Relaxed structures from a DFT study of these cases:
- tricarbonyl(trimethylenemethane)ruthenium adsorbed on a full inhibitor layer of butanethiol (bound by BuSH → C4H9S* + ½ H2; 5.4 per nm²) on bare Pt(111)
- the reaction Ru(tmm)(CO)3 → Ru(tmm)(CO)2* + CO* (Ru(tmm)(CO)3 = tricarbonyl(trimethylenemethane)ruthenium) at a full inhibitor layer of butanethiol (bound by BuSH → C4H9S* + ½ H2; 5.4 per nm²) on bare Pt(111)
- the reaction Ru(tmm)(CO)3 → C7H5O3Ru* + H* (by C-H scission; Ru(tmm)(CO)3 = tricarbonyl(trimethylenemethane)ruthenium) at a full inhibitor layer of butanethiol (bound by BuSH → C4H9S* + ½ H2; 5.4 per nm²) on bare Pt(111)
- the reaction [C4H9S]* + Ru(tmm)(CO)3 → [C4H9S]Ru(tmm)(CO)2* + CO (Ru(tmm)(CO)3 = tricarbonyl(trimethylenemethane)ruthenium) at a full inhibitor layer of butanethiol (bound by BuSH → C4H9S* + ½ H2; 5.4 per nm²) on bare Pt(111)
- tricarbonyl(trimethylenemethane)ruthenium adsorbed on a full inhibitor layer of butanethiol (bound by BuSH → C4H9S* + ½ H2; 5.4 per nm²), less one molecule per cell, on bare Pt(111)
- the reaction Ru(tmm)(CO)3 → Ru(tmm)(CO)2* + CO* (Ru(tmm)(CO)3 = tricarbonyl(trimethylenemethane)ruthenium) at a full inhibitor layer of butanethiol (bound by BuSH → C4H9S* + ½ H2; 5.4 per nm²), less one molecule per cell, on bare Pt(111)
- the reaction Ru(tmm)(CO)3 → C7H5O3Ru* + H* (by C-H scission; Ru(tmm)(CO)3 = tricarbonyl(trimethylenemethane)ruthenium) at a full inhibitor layer of butanethiol (bound by BuSH → C4H9S* + ½ H2; 5.4 per nm²), less one molecule per cell, on bare Pt(111)
- the reaction [C4H9S]* + Ru(tmm)(CO)3 → [C4H9S]Ru(tmm)(CO)2* + CO (Ru(tmm)(CO)3 = tricarbonyl(trimethylenemethane)ruthenium) at a full inhibitor layer of butanethiol (bound by BuSH → C4H9S* + ½ H2; 5.4 per nm²), less one molecule per cell, on bare Pt(111)

They can include metastable forms and reference structures, such as a clean host or a free molecule. Learned potentials proposed many of the starting structures, and made any amorphous part.

A slab (C39H78O3Pt100RuS8), relaxed in r2SCAN+rVV10 with the first 50 atoms held:
229
Lattice="13.878 0 0 -6.939 12.0187 0 0 0 32.5" pbc="T T F"
Pt 0 1.602 6
Pt 2.776 1.602 6
Pt 5.551 1.602 6
Pt 8.327 1.602 6
Pt 11.102 1.602 6
Pt -1.388 4.006 6
Pt 1.388 4.006 6
Pt 4.163 4.006 6
Pt 6.939 4.006 6
Pt 9.715 4.006 6
Pt -2.776 6.41 6
Pt 0 6.41 6
Pt 2.776 6.41 6
Pt 5.551 6.41 6
Pt 8.327 6.41 6
Pt -4.163 8.814 6
Pt -1.388 8.814 6
Pt 1.388 8.814 6
Pt 4.163 8.814 6
Pt 6.939 8.814 6
Pt -5.551 11.217 6
Pt -2.776 11.217 6
Pt 0 11.217 6
Pt 2.776 11.217 6
Pt 5.551 11.217 6
Pt 1.388 0.801 8.266
Pt 4.163 0.801 8.266
Pt 6.939 0.801 8.266
Pt 9.715 0.801 8.266
Pt 12.49 0.801 8.266
Pt 0 3.205 8.266
Pt 2.776 3.205 8.266
Pt 5.551 3.205 8.266
Pt 8.327 3.205 8.266
Pt 11.102 3.205 8.266
Pt -1.388 5.609 8.266
Pt 1.388 5.609 8.266
Pt 4.163 5.609 8.266
Pt 6.939 5.609 8.266
Pt 9.715 5.609 8.266
Pt -2.776 8.012 8.266
Pt 0 8.012 8.266
Pt 2.776 8.012 8.266
Pt 5.551 8.012 8.266
Pt 8.327 8.012 8.266
Pt -4.163 10.416 8.266
Pt -1.388 10.416 8.266
Pt 1.388 10.416 8.266
Pt 4.163 10.416 8.266
Pt 6.939 10.416 8.266
Pt -1.354 2.36 10.466
Pt 4.165 2.373 10.477
Pt 9.712 2.427 10.549
Pt -2.754 4.799 10.496
Pt 0.045 4.771 10.467
Pt 2.783 4.785 10.512
Pt 5.586 4.785 10.504
Pt 8.344 4.807 10.545
Pt -4.151 7.192 10.512
Pt 1.435 7.192 10.472
Pt 6.927 7.201 10.53
Pt 0.004 9.569 10.497
Pt 8.338 9.567 10.501
Pt -4.146 12.009 10.494
Pt -1.366 11.97 10.498
Pt 4.16 11.974 10.505
Pt 6.945 12.003 10.507
Pt 7.006 2.413 10.574
Pt -1.413 7.222 10.593
Pt 4.186 7.168 10.624
Pt -2.781 9.609 10.596
Pt 2.827 9.637 10.554
Pt 5.597 9.615 10.64
Pt 1.374 11.982 10.555
Pt 1.416 2.378 10.695
Pt 5.578 1.551 12.688
Pt 11.125 1.559 12.676
Pt -1.297 3.918 12.675
Pt 4.177 3.92 12.696
Pt 8.373 6.234 12.746
Pt 0.079 6.313 12.72
Pt 1.465 8.715 12.711
Pt -5.539 11.147 12.685
Pt -4 8.798 12.806
Pt 0.012 11.094 12.848
Pt -2.767 11.184 12.841
Pt 8.313 1.532 12.902
Pt 0.074 1.564 12.909
Pt 6.955 3.871 12.927
Pt 9.808 3.878 12.914
Pt -2.625 6.314 12.887
Pt 2.862 6.379 12.915
Pt 5.556 6.37 12.914
Pt -1.272 8.642 12.943
Pt 4.145 8.773 12.881
Pt 6.857 8.824 12.898
Pt 5.537 11.145 12.943
Pt 2.793 1.562 12.959
Pt 1.433 3.905 12.96
Pt 2.805 11.137 12.982
S 8.419 8.032 14.304
S 12.847 0.608 14.635
S 3.468 0.294 14.741
S 5.971 4.944 14.664
S 10.506 5.128 14.718
S 1.735 5.406 14.665
S -0.762 9.944 14.744
S 8.821 0.32 14.771
H 1.25 8.591 15.019
H 5.742 1.047 15.177
H -1.897 3.292 15.292
H 3.551 4 15.435
H -6.028 11.412 15.404
H 9.778 2.399 15.478
H -1.088 4.856 15.473
C 4.799 1.108 15.73
C -2.014 4.311 15.669
H 8.124 5.428 15.68
C 0.613 9.188 15.688
H 4.51 2.162 15.786
C 9.766 1.405 15.926
C 2.895 4.717 15.925
H -4.928 9.737 15.87
C -6.851 11.926 15.901
H 10.793 1.042 15.99
C 7.088 5.502 16.009
C 8.681 8.687 16.013
H 1.215 10.027 16.05
H 3.498 5.57 16.249
H 6.835 6.549 16.192
H -3.176 7.995 16.243
H 6.047 10.069 16.306
H 0.493 0.781 16.422
H -0.53 7.523 16.413
H 7.707 8.62 16.503
H 1.706 3.139 16.763
H 9.485 6.868 16.823
C -4.131 7.928 16.778
C 0.071 8.344 16.826
C 6.226 11.017 16.823
H 7.021 3.595 16.993
H 1.839 7.152 17.041
H -1.547 11.531 17.049
H 5.233 11.45 16.996
C 4.922 0.499 17.12
H 7.983 1.516 17.127
C 2.106 4.114 17.071
C -2.389 4.32 17.145
H 10.424 4.081 17.249
C 6.811 4.644 17.232
C 9.062 1.386 17.277
H 1.238 4.747 17.288
H -3.948 11.628 17.438
H 5.746 4.697 17.485
H -0.601 8.948 17.451
H 2.122 11.264 17.489
H 12.101 2.311 17.59
H -2.264 5.33 17.551
H 5.616 1.138 17.684
C 1.202 7.775 17.677
H 3.043 1.317 17.783
H -0.51 3.497 17.807
O 4.77 7.456 17.769
C 3.611 0.388 17.892
H 9.398 2.256 17.855
C -1.579 3.322 17.965
H 1.84 8.599 18.023
H -5.914 10.557 18.018
C 9.311 0.124 18.094
H -3.606 9.505 18.146
H 3.812 3.344 18.153
H 8.704 5.011 18.19
C -3.993 8.481 18.196
C 6.912 10.811 18.174
H 10.385 0.051 18.308
C 2.934 3.973 18.347
C 7.639 5.073 18.438
H 0.026 6.171 18.539
H 0.335 0.892 18.599
H 3.327 4.961 18.62
H -2.108 7.505 18.629
H 7.442 6.131 18.653
H 8.893 8.549 18.655
H 6.46 9.953 18.683
C 0.696 6.971 18.866
C 4.793 7.548 18.91
C 13.756 0.02 19.07
C -3.095 7.627 19.078
H 7.444 0.173 19.192
H -3.523 6.632 19.22
H 12.713 0.275 19.277
H 1.725 2.418 19.253
C 3.84 0.085 19.366
C 8.517 0.108 19.392
H 1.519 6.512 19.42
H 7.591 3.176 19.48
C -1.903 3.406 19.45
C 2.124 3.403 19.503
H -2.503 11.195 19.49
H 10.914 3.209 19.633
H 0.135 7.601 19.561
H 1.274 4.049 19.738
C 7.341 4.224 19.665
H -1.684 4.405 19.84
H 4.381 0.902 19.852
H 6.279 4.264 19.918
H 4.185 10.404 19.917
H -4.04 11.961 19.901
H 8.787 0.957 20.027
H -1.323 2.687 20.032
H 1.753 11.217 19.97
H -6.558 11.88 20.026
H -2.965 8.076 20.065
H 2.284 8.876 20.228
H 2.727 3.296 20.405
H 7.909 4.556 20.538
Ru 4.852 7.779 20.813
C 4.619 10.009 20.828
C 6.757 7.725 20.971
O 7.894 7.724 21.103
C 2.754 8.512 21.132
H 5.481 10.537 21.213
C 4.527 5.97 21.338
O 4.305 4.913 21.718
C 3.777 9.301 21.742
H 2.151 7.862 21.754
C 4.459 8.674 22.831
H 5.32 9.169 23.262
H 3.897 8.029 23.495

A slab (C39H78O3Pt100RuS8), relaxed in r2SCAN+rVV10 with the first 50 atoms held:
229
Lattice="13.878 0 0 -6.939 12.0187 0 0 0 32.5" pbc="T T F"
Pt 0 1.602 6
Pt 2.776 1.602 6
Pt 5.551 1.602 6
Pt 8.327 1.602 6
Pt 11.102 1.602 6
Pt -1.388 4.006 6
Pt 1.388 4.006 6
Pt 4.163 4.006 6
Pt 6.939 4.006 6
Pt 9.715 4.006 6
Pt -2.776 6.41 6
Pt 0 6.41 6
Pt 2.776 6.41 6
Pt 5.551 6.41 6
Pt 8.327 6.41 6
Pt -4.163 8.814 6
Pt -1.388 8.814 6
Pt 1.388 8.814 6
Pt 4.163 8.814 6
Pt 6.939 8.814 6
Pt -5.551 11.217 6
Pt -2.776 11.217 6
Pt 0 11.217 6
Pt 2.776 11.217 6
Pt 5.551 11.217 6
Pt 1.388 0.801 8.266
Pt 4.163 0.801 8.266
Pt 6.939 0.801 8.266
Pt 9.715 0.801 8.266
Pt 12.49 0.801 8.266
Pt 0 3.205 8.266
Pt 2.776 3.205 8.266
Pt 5.551 3.205 8.266
Pt 8.327 3.205 8.266
Pt 11.102 3.205 8.266
Pt -1.388 5.609 8.266
Pt 1.388 5.609 8.266
Pt 4.163 5.609 8.266
Pt 6.939 5.609 8.266
Pt 9.715 5.609 8.266
Pt -2.776 8.012 8.266
Pt 0 8.012 8.266
Pt 2.776 8.012 8.266
Pt 5.551 8.012 8.266
Pt 8.327 8.012 8.266
Pt -4.163 10.416 8.266
Pt -1.388 10.416 8.266
Pt 1.388 10.416 8.266
Pt 4.163 10.416 8.266
Pt 6.939 10.416 8.266
Pt -1.349 2.362 10.464
Pt 4.166 2.371 10.478
Pt 9.713 2.433 10.545
Pt -2.752 4.8 10.5
Pt 0.046 4.771 10.469
Pt 2.784 4.782 10.512
Pt 5.587 4.783 10.505
Pt 8.345 4.809 10.549
Pt -4.15 7.191 10.512
Pt 1.434 7.188 10.472
Pt 6.927 7.198 10.531
Pt 0.004 9.567 10.497
Pt 8.339 9.565 10.499
Pt -4.146 12.007 10.492
Pt -1.365 11.971 10.498
Pt 1.377 11.983 10.549
Pt 4.164 11.971 10.499
Pt 6.946 12.001 10.505
Pt 7.006 2.416 10.575
Pt -1.413 7.221 10.603
Pt 4.187 7.162 10.627
Pt -2.776 9.607 10.594
Pt 2.827 9.631 10.551
Pt 5.595 9.611 10.639
Pt 1.418 2.378 10.696
Pt 5.58 1.547 12.693
Pt 11.133 1.554 12.66
Pt -1.295 3.913 12.682
Pt 4.179 3.913 12.699
Pt 8.376 6.231 12.748
Pt 0.079 6.304 12.727
Pt 1.464 8.708 12.71
Pt -5.538 11.143 12.68
Pt -3.991 8.797 12.801
Pt 0.007 11.091 12.839
Pt -2.765 11.182 12.837
Pt 8.321 1.539 12.889
Pt 0.077 1.559 12.911
Pt 6.954 3.87 12.934
Pt 9.811 3.867 12.924
Pt -2.625 6.305 12.899
Pt 2.863 6.372 12.92
Pt 5.556 6.361 12.922
Pt 4.145 8.763 12.879
Pt 6.853 8.822 12.894
Pt 5.538 11.141 12.943
Pt 2.793 1.559 12.958
Pt 1.435 3.903 12.964
Pt -1.266 8.632 12.959
Pt 2.808 11.126 12.958
S 8.42 8.031 14.286
S 12.865 0.595 14.64
S 3.451 0.278 14.735
S 8.806 0.299 14.725
S 5.976 4.937 14.678
S 10.479 5.119 14.725
S 1.741 5.401 14.672
S -0.752 9.953 14.751
H 1.284 8.636 15.037
H 5.725 0.97 15.252
H -1.826 3.347 15.261
H 3.539 3.969 15.444
H -6.009 11.396 15.399
H 10.782 1.433 15.591
H -1.155 4.95 15.592
H 8.118 5.55 15.65
C -2.046 4.325 15.698
C 0.631 9.219 15.703
C 4.763 1.071 15.762
H 4.508 2.134 15.792
C 9.759 1.296 15.936
H 9.258 2.269 15.947
C 2.903 4.707 15.929
H -4.96 9.731 15.86
C -6.832 11.906 15.9
C 7.09 5.529 16.01
C 8.692 8.671 15.997
H -3.146 8.015 16.147
H 1.216 10.066 16.078
H 3.527 5.552 16.236
H 6.758 6.547 16.23
H 6.071 10.045 16.296
H 0.513 0.758 16.425
H -0.51 7.546 16.41
H 7.733 8.563 16.511
C -4.073 7.95 16.729
H 1.677 3.174 16.8
H 9.56 6.889 16.815
C 0.09 8.363 16.832
C 6.24 10.995 16.813
H 7.276 3.617 16.97
H 1.85 7.157 17.04
H 5.246 11.43 16.969
C 2.109 4.141 17.091
C 11.385 4.207 17.148
H -1.715 11.482 17.119
H 7.595 0.134 17.162
C 4.798 0.473 17.162
H 10.382 3.766 17.191
C 6.935 4.629 17.224
H 3.103 11.582 17.176
C 9.685 0.596 17.287
H 1.262 4.802 17.303
H -4.118 11.684 17.425
H 5.875 4.542 17.492
H -0.582 8.962 17.462
H 12.373 2.344 17.557
H -2.575 5.207 17.589
H 5.498 1.082 17.749
O 4.724 7.522 17.732
C 1.219 7.785 17.679
H 2.932 1.375 17.751
C 3.458 0.425 17.888
C 8.284 0.583 17.884
H -0.525 3.752 17.893
H 10.379 1.09 17.98
H 7.945 1.617 18.018
C -1.54 3.355 17.98
H 1.866 8.601 18.024
H -3.441 9.55 18.017
H 8.777 5.252 18.148
C -3.875 8.549 18.121
H -5.929 10.532 18.053
H 3.802 3.344 18.176
C 6.895 10.793 18.179
C 2.941 3.996 18.364
C 7.72 5.165 18.419
H 0.032 6.189 18.544
H -2.048 7.457 18.532
H 0.337 0.871 18.617
H 3.357 4.978 18.623
H 7.377 6.184 18.636
H -4.848 8.684 18.603
H 6.424 9.942 18.681
C 0.709 6.985 18.869
C 4.769 7.616 18.872
C -2.999 7.685 19.016
C 13.718 0.007 19.066
H 1.547 10.803 19.067
H 12.67 0.28 19.218
H -3.494 6.738 19.244
C 1.263 11.851 19.204
H 1.697 2.481 19.293
C 3.634 0.132 19.371
C 11.931 3.305 19.446
H 1.53 6.522 19.422
H 8.028 3.31 19.499
C 2.121 3.459 19.53
H -2.747 11.221 19.522
H 10.926 2.889 19.563
H 0.153 7.62 19.563
H 0.251 11.867 19.614
C 7.578 4.293 19.659
H 1.287 4.128 19.76
H 2.676 0.031 19.884
H 4.194 0.933 19.862
H 6.526 4.134 19.91
H -1.958 4.31 19.879
H 8.875 0.262 19.952
H -1.26 2.695 20.035
H -2.786 8.182 19.965
H 4.058 10.442 19.958
H -6.647 11.863 20.047
H 2.237 8.83 20.302
H 2.725 3.349 20.431
H 8.068 4.744 20.525
Ru 4.872 7.829 20.775
C 4.54 10.047 20.845
C 6.781 7.863 20.875
O 7.92 7.92 20.974
C 2.755 8.465 21.178
H 5.392 10.605 21.211
C 4.655 5.993 21.258
O 4.496 4.914 21.606
H 2.202 7.775 21.805
C 3.763 9.285 21.771
C 4.509 8.666 22.822
H 5.361 9.19 23.236
H 4 7.983 23.49

A slab (C39H78O3Pt100RuS8), relaxed in r2SCAN+rVV10 with the first 50 atoms held:
229
Lattice="13.878 0 0 -6.939 12.0187 0 0 0 32.5" pbc="T T F"
Pt 0 1.602 6
Pt 2.776 1.602 6
Pt 5.551 1.602 6
Pt 8.327 1.602 6
Pt 11.102 1.602 6
Pt -1.388 4.006 6
Pt 1.388 4.006 6
Pt 4.163 4.006 6
Pt 6.939 4.006 6
Pt 9.715 4.006 6
Pt -2.776 6.41 6
Pt 0 6.41 6
Pt 2.776 6.41 6
Pt 5.551 6.41 6
Pt 8.327 6.41 6
Pt -4.163 8.814 6
Pt -1.388 8.814 6
Pt 1.388 8.814 6
Pt 4.163 8.814 6
Pt 6.939 8.814 6
Pt -5.551 11.217 6
Pt -2.776 11.217 6
Pt 0 11.217 6
Pt 2.776 11.217 6
Pt 5.551 11.217 6
Pt 1.388 0.801 8.266
Pt 4.163 0.801 8.266
Pt 6.939 0.801 8.266
Pt 9.715 0.801 8.266
Pt 12.49 0.801 8.266
Pt 0 3.205 8.266
Pt 2.776 3.205 8.266
Pt 5.551 3.205 8.266
Pt 8.327 3.205 8.266
Pt 11.102 3.205 8.266
Pt -1.388 5.609 8.266
Pt 1.388 5.609 8.266
Pt 4.163 5.609 8.266
Pt 6.939 5.609 8.266
Pt 9.715 5.609 8.266
Pt -2.776 8.012 8.266
Pt 0 8.012 8.266
Pt 2.776 8.012 8.266
Pt 5.551 8.012 8.266
Pt 8.327 8.012 8.266
Pt -4.163 10.416 8.266
Pt -1.388 10.416 8.266
Pt 1.388 10.416 8.266
Pt 4.163 10.416 8.266
Pt 6.939 10.416 8.266
Pt -1.4 11.981 10.449
Pt -1.354 2.368 10.475
Pt 4.124 2.39 10.459
Pt 7 2.41 10.506
Pt -2.748 4.806 10.491
Pt 0.047 4.798 10.477
Pt 2.768 4.833 10.507
Pt 5.561 4.819 10.486
Pt 8.347 4.789 10.492
Pt -4.145 7.216 10.484
Pt -1.405 7.227 10.545
Pt 6.903 7.223 10.519
Pt 0.041 9.572 10.502
Pt 8.312 9.584 10.511
Pt 4.164 11.943 10.544
Pt -4.175 12.011 10.51
Pt 1.443 12.004 10.5
Pt 6.917 11.992 10.511
Pt 9.741 2.427 10.554
Pt 1.455 7.255 10.55
Pt -2.79 9.624 10.632
Pt 1.395 2.387 10.689
Pt 4.179 7.2 10.713
Pt 2.795 9.607 10.688
Pt 5.56 9.588 10.706
Pt 5.572 1.613 12.618
Pt 8.359 6.345 12.644
Pt -0.033 11.252 12.639
Pt 11.118 1.581 12.71
Pt 4.164 3.944 12.666
Pt -1.314 3.97 12.692
Pt 0.043 6.387 12.696
Pt -5.545 11.182 12.709
Pt 8.334 1.625 12.837
Pt 6.98 3.948 12.795
Pt -2.648 6.396 12.832
Pt 0.042 1.598 12.908
Pt 9.81 3.951 12.888
Pt -4.098 8.782 12.85
Pt -1.376 8.845 12.866
Pt -2.775 11.192 12.91
Pt 2.777 1.576 12.953
Pt 1.407 3.926 12.95
Pt 2.836 6.349 12.988
Pt 5.575 6.372 12.98
Pt 6.93 8.796 12.985
Pt 5.58 11.12 12.954
Pt 1.392 8.745 13.126
Pt 4.19 8.741 13.106
Pt 2.749 11.181 13.081
C 2.925 9.559 14.381
S 12.745 0.636 14.6
S 8.46 8.239 14.606
S 8.579 0.435 14.743
S 6.114 4.84 14.668
S 1.739 5.325 14.729
S 10.414 5.297 14.655
S 3.544 0.402 14.759
S -0.263 9.193 14.8
H 5.727 1.47 14.864
H 3.685 4.041 15.279
H -2.006 3.539 15.501
C 4.902 1.333 15.579
H 10.204 2.036 15.58
H -1.231 5.128 15.578
O 2.85 9.668 15.593
H 1.007 0.29 15.708
H 8.174 4.303 15.734
H -1.834 7.625 15.715
H 4.478 2.319 15.784
C -2.163 4.589 15.76
H -3.867 9.562 15.839
H -5.442 10.357 15.793
C 3.006 4.65 15.872
H 7.82 6.026 15.925
C -0.03 0.303 16.047
C 9.716 1.153 15.994
C 7.395 5.024 15.979
C -4.942 9.408 15.962
H -0.168 7.159 16.125
C -0.866 7.996 16.063
H 10.473 0.381 16.157
H 3.553 5.542 16.189
O 5.83 7.376 16.258
H 6.62 11.343 16.437
H -0.067 2.375 16.481
C 4.818 7.781 16.631
H -1.028 11.763 16.621
H 2.282 2.854 16.807
C 5.399 0.685 16.852
C -0.295 1.444 17.014
H 8.296 2.319 17.118
C 2.434 3.906 17.071
H 12.512 1.476 17.242
C -2.684 4.785 17.177
H -1.602 9.653 17.222
H 6.166 1.358 17.253
C 8.922 1.43 17.262
H 10.268 4.211 17.295
H 1.452 4.308 17.336
C 6.726 4.736 17.313
H -2.972 5.834 17.304
H 9.073 7.782 17.346
C 8.599 8.771 17.297
H 8.227 0.6 17.431
H 6.494 3.666 17.384
H 5.767 5.253 17.357
H 7.522 8.592 17.358
C -0.973 8.767 17.375
Ru 3.391 8.664 17.453
H 4.562 11.227 17.615
H -3.244 11.653 17.635
C 2.09 7.336 17.676
H 0.02 9.138 17.652
C 4.328 0.481 17.913
H 3.672 1.356 17.928
H 1.515 1.03 18.106
H 4.318 3.527 18.052
H -0.756 4.949 18.117
O 1.346 6.547 18.084
C 4.741 10.287 18.122
H -1.44 3.346 18.183
H 5.777 9.982 18.21
C 0.508 1.405 18.316
C 3.381 4.051 18.269
C -1.692 4.403 18.271
H -2.592 7.682 18.28
H 10.443 2.47 18.381
H 3.649 5.11 18.355
H 7.845 6.212 18.395
H -3.745 9.754 18.436
H -5.275 10.604 18.426
H 2.154 11.03 18.395
C 9.79 1.604 18.504
C 7.554 5.164 18.519
H -1.01 6.971 18.537
C -1.546 7.92 18.506
C -4.828 9.605 18.488
H 10.452 0.741 18.61
H 8.487 4.591 18.561
H 0.639 2.435 18.652
C 2.435 10.107 18.882
C 3.814 9.816 19.101
H 6.725 11.571 19.225
C 4.931 0.276 19.295
H -1.252 11.506 19.279
C -0.116 0.612 19.455
C 4.069 8.451 19.496
H 5.422 1.192 19.637
H 2.669 2.508 19.641
C 2.835 3.586 19.611
H 5.101 8.132 19.597
H 1.703 9.675 19.553
H 12.761 0.987 19.687
H 8.285 2.61 19.703
C -2.241 4.676 19.666
C 8.954 1.75 19.768
H 1.886 4.08 19.837
C 6.776 5.002 19.819
H 5.887 5.638 19.816
H -2.516 5.726 19.785
C 8.688 8.953 19.815
H 8.338 0.862 19.929
H 10.741 4.081 19.861
H 9.161 7.971 19.907
C -1.459 8.586 19.871
H 7.607 8.807 19.9
H -2.035 9.512 19.908
H 4.176 0.005 20.037
H 6.436 3.971 19.952
H -0.423 8.83 20.118
H 3.368 7.964 20.163
H 0.491 0.699 20.359
H 3.537 3.833 20.411
H -1.506 4.432 20.437
H 9.583 1.882 20.651
H 7.381 5.269 20.688
H -1.84 7.93 20.657
H -4.868 9.559 20.663

A slab (C32H72Pt100S8), relaxed in r2SCAN+rVV10 with the first 50 atoms held:
212
Lattice="13.878 0 0 -6.939 12.0187 0 0 0 27.5" pbc="T T F"
Pt 0 1.602 6
Pt 2.776 1.602 6
Pt 5.551 1.602 6
Pt 8.327 1.602 6
Pt 11.102 1.602 6
Pt -1.388 4.006 6
Pt 1.388 4.006 6
Pt 4.163 4.006 6
Pt 6.939 4.006 6
Pt 9.715 4.006 6
Pt -2.776 6.41 6
Pt 0 6.41 6
Pt 2.776 6.41 6
Pt 5.551 6.41 6
Pt 8.327 6.41 6
Pt -4.163 8.814 6
Pt -1.388 8.814 6
Pt 1.388 8.814 6
Pt 4.163 8.814 6
Pt 6.939 8.814 6
Pt -5.551 11.217 6
Pt -2.776 11.217 6
Pt 0 11.217 6
Pt 2.776 11.217 6
Pt 5.551 11.217 6
Pt 1.388 0.801 8.266
Pt 4.163 0.801 8.266
Pt 6.939 0.801 8.266
Pt 9.715 0.801 8.266
Pt 12.49 0.801 8.266
Pt 0 3.205 8.266
Pt 2.776 3.205 8.266
Pt 5.551 3.205 8.266
Pt 8.327 3.205 8.266
Pt 11.102 3.205 8.266
Pt -1.388 5.609 8.266
Pt 1.388 5.609 8.266
Pt 4.163 5.609 8.266
Pt 6.939 5.609 8.266
Pt 9.715 5.609 8.266
Pt -2.776 8.012 8.266
Pt 0 8.012 8.266
Pt 2.776 8.012 8.266
Pt 5.551 8.012 8.266
Pt 8.327 8.012 8.266
Pt -4.163 10.416 8.266
Pt -1.388 10.416 8.266
Pt 1.388 10.416 8.266
Pt 4.163 10.416 8.266
Pt 6.939 10.416 8.266
Pt 8.354 0.013 10.485
Pt -1.351 2.372 10.47
Pt 4.14 2.382 10.477
Pt 6.995 2.419 10.549
Pt -2.758 4.804 10.502
Pt 0.048 4.79 10.473
Pt 2.777 4.809 10.509
Pt 5.574 4.801 10.498
Pt 8.339 4.797 10.511
Pt -4.149 7.206 10.498
Pt 1.446 7.235 10.517
Pt 6.918 7.219 10.524
Pt 0.004 9.571 10.492
Pt 8.342 9.577 10.504
Pt -4.154 12 10.508
Pt -1.403 11.987 10.463
Pt 4.167 11.968 10.508
Pt 6.938 12.003 10.508
Pt 9.723 2.445 10.563
Pt -1.418 7.211 10.566
Pt 4.187 7.182 10.646
Pt 2.782 9.621 10.614
Pt 1.404 2.376 10.684
Pt -2.768 9.602 10.665
Pt 5.586 9.613 10.652
Pt 5.571 1.588 12.676
Pt 11.119 1.593 12.69
Pt 4.176 3.942 12.69
Pt -1.309 3.957 12.685
Pt 8.369 6.309 12.68
Pt 0.049 6.375 12.696
Pt -5.544 11.163 12.688
Pt -0.021 11.23 12.652
Pt 0.064 1.585 12.913
Pt 8.317 1.588 12.898
Pt 1.431 3.912 12.924
Pt 6.964 3.927 12.869
Pt 9.802 3.928 12.926
Pt -2.644 6.37 12.876
Pt 2.849 6.403 12.937
Pt 5.563 6.402 12.946
Pt -4.068 8.777 12.868
Pt 1.434 8.799 12.913
Pt 4.155 8.794 12.898
Pt 6.884 8.838 12.938
Pt -2.756 11.16 12.927
Pt 2.783 11.179 12.923
Pt 5.526 11.162 12.93
Pt 2.797 1.561 12.955
Pt -1.35 8.802 12.966
S 8.385 8.156 14.5
S 12.785 0.637 14.624
S 8.707 0.229 14.693
S 3.439 0.311 14.742
S 6.027 4.917 14.671
S 10.441 5.236 14.711
S 1.77 5.343 14.651
S 0.062 9.195 14.707
H 5.528 1.493 15.185
H -1.12 4.814 15.335
H -6.079 11.43 15.259
H 10.113 2.013 15.537
H 11.731 3.408 15.628
H 3.443 3.833 15.561
C -2.087 4.494 15.732
C 4.721 1.083 15.803
H 7.818 6.142 15.758
H -4.734 10.074 15.783
C 6.962 11.84 15.824
C 2.95 4.73 15.933
H -0.742 7.267 15.934
H 1.022 7.35 15.883
C 9.72 1.089 15.963
H 7.952 4.393 15.965
C 7.258 5.238 15.996
H 3.7 5.519 16.023
C 0.116 7.935 16.04
C -5.108 9.086 16.051
H 10.557 0.429 16.203
H 6.374 11.013 16.236
H 4.199 1.919 16.281
H 1.065 1.584 16.426
H -3.114 8.368 16.406
H -0.792 11.642 16.491
H 7.814 9.18 16.574
C 5.212 0.076 16.84
C 0.471 0.79 16.896
H 8 1.985 16.889
H 9.511 7.241 16.879
C -4.102 8.303 16.879
H -2.446 11.269 16.925
C 8.83 1.325 17.172
H 1.599 3.612 17.183
C 2.191 4.532 17.234
C -2.291 4.932 17.177
H -0.403 1.274 17.349
H 1.47 5.349 17.346
C 6.529 5.332 17.323
H -2.072 6.001 17.274
H 5.797 6.148 17.282
H 0.869 9.497 17.307
H 10.528 4.823 17.446
C 0.155 8.666 17.375
H 8.376 0.374 17.476
H 5.957 4.412 17.494
H -4.74 11.706 17.52
H -0.82 9.121 17.585
H -0.378 4.293 17.924
C 1.289 0.089 17.976
H -1.617 3.065 17.986
H 6.102 1.543 18.143
H 9.973 2.908 18.057
C 5.388 0.715 18.214
C -1.434 4.131 18.152
C 9.591 1.926 18.348
H 8.009 6.511 18.347
H 1.576 7.359 18.3
C -4.052 8.811 18.32
H -3.668 9.836 18.335
H 3.747 3.636 18.44
H 3.76 5.384 18.426
H -6.212 11.246 18.352
H 4.433 1.161 18.516
C 3.093 4.517 18.466
H 8.252 4.782 18.488
C 7.482 5.563 18.492
H -0.086 6.868 18.54
C 0.573 7.744 18.516
H 10.47 1.308 18.563
H -5.075 8.867 18.712
H 2.239 1.859 18.773
H -2.194 7.826 18.852
H -0.135 11.297 19.008
C 1.652 1.01 19.129
C -3.214 7.924 19.228
H -3.636 6.917 19.287
C -1.096 11.743 19.273
H 7.849 2.664 19.414
H -1.816 10.925 19.375
H 0.755 1.408 19.611
C 8.737 2.055 19.602
C -1.71 4.476 19.609
H 1.605 3.713 19.834
C 2.3 4.551 19.767
H -1.481 5.522 19.823
H 1.711 5.468 19.833
C 6.762 5.575 19.834
H 2.241 0.493 19.89
H 8.397 1.077 19.946
H 11.114 4.316 19.855
H 6.027 6.383 19.875
C 0.574 8.433 19.873
H 1.267 9.279 19.879
H 6.227 4.637 20.001
H -0.416 8.819 20.122
H -3.16 8.326 20.243
H 5.95 0.199 20.251
H -1.111 3.861 20.284
H 9.293 2.522 20.418
H 2.958 4.511 20.637
H 7.459 5.715 20.663
H 0.876 7.749 20.668
